Relaxed structures: Zr6N

In Zr6N, a fraction x of the Zr atoms was replaced by Ti. Every composition used one cell of 7 atoms with 6 of these sites, and the atoms and the lattice relaxed.

Zr6N (P-31m), relaxed in BEEF-vdW (VASP):
{"group": "P-31m", "cell": {"a": 5.676, "c": 5.19}, "sites": [["N", "1a", 0, 0, 0], ["Zr", "6k", 0, 0.3267, 0.2503]]}

Zr5TiN (Cm), relaxed in PBEsol (VASP):
{"group": "Cm", "cell": {"a": 5.437, "b": 9.748, "c": 5.052, "beta": 91.01}, "sites": [["N", "2a", 0.0044, 0, 0.0085], ["Ti", "2a", 0.3156, 0, 0.2484], ["Zr", "2a", 0.1707, 0.5, 0.7438], ["Zr", "4b", 0.1767, 0.1588, 0.751], ["Zr", "4b", 0.328, 0.3376, 0.2486]]}

Zr5TiN (Cm), relaxed in BEEF-vdW (VASP):
{"group": "Cm", "cell": {"a": 5.512, "b": 9.846, "c": 5.119, "beta": 90.92}, "sites": [["N", "2a", 0.4958, 0.5, 0.9918], ["Ti", "2a", 0.1835, 0.5, 0.7516], ["Zr", "2a", 0.33, 0, 0.2555], ["Zr", "4b", 0.1709, 0.1625, 0.75], ["Zr", "4b", 0.3245, 0.341, 0.2505]]}

Zr3Ti3N (P1), relaxed in PBEsol (VASP):
7
Lattice="2.9246 0.0663 4.7 2.5331 -0.0436 -4.4749 0.0199 4.8887 0.0567" pbc="T T T"
N 2.529 -0.01 -4.458
Zr 3.378 1.199 -2.827
Zr 1.874 3.689 -0.057
Ti 3.72 1.187 0.339
Ti 4.593 3.651 1.638
Zr 2.09 3.723 3.17
Ti 3.707 1.319 3.266

Zr3Ti3N (P1), relaxed in BEEF-vdW (VASP):
7
Lattice="2.9348 0.0639 4.7496 2.5794 -0.0469 -4.5454 0.0145 4.9509 0.0574" pbc="T T T"
N 2.574 -0.013 -4.53
Zr 3.434 1.221 -2.89
Zr 1.883 3.721 -0.052
Ti 3.758 1.213 0.316
Ti 4.626 3.701 1.648
Zr 2.084 3.754 3.211
Ti 3.742 1.322 3.287

ZrTi5N (Cm), relaxed in PBEsol (VASP):
{"group": "Cm", "cell": {"a": 5.276, "b": 8.783, "c": 4.77, "beta": 91.16}, "sites": [["N", "2a", 0.0001, 0, 0.0064], ["Ti", "2a", 0.1839, 0.5, 0.2522], ["Ti", "4b", 0.1434, 0.173, 0.2555], ["Ti", "4b", 0.346, 0.336, 0.7448], ["Zr", "2a", 0.3373, 0, 0.7409]]}

ZrTi5N (Cm), relaxed in BEEF-vdW (VASP):
{"group": "Cm", "cell": {"a": 5.333, "b": 8.891, "c": 4.828, "beta": 91.12}, "sites": [["N", "2a", 0.5, 0.5, 0.0063], ["Ti", "2a", 0.1839, 0.5, 0.2539], ["Ti", "4b", 0.1438, 0.1731, 0.256], ["Ti", "4b", 0.3457, 0.336, 0.7438], ["Zr", "2a", 0.3371, 0, 0.7401]]}

Ti6N (P-31m), relaxed in PBEsol (VASP):
{"group": "P-31m", "cell": {"a": 5.065, "c": 4.707}, "sites": [["N", "1a", 0, 0, 0], ["Ti", "6k", 0, 0.3279, 0.258]]}

Ti6N (P-31m), relaxed in BEEF-vdW (VASP):
{"group": "P-31m", "cell": {"a": 5.12, "c": 4.764}, "sites": [["N", "1a", 0, 0, 0], ["Ti", "6k", 0, 0.3281, 0.259]]}
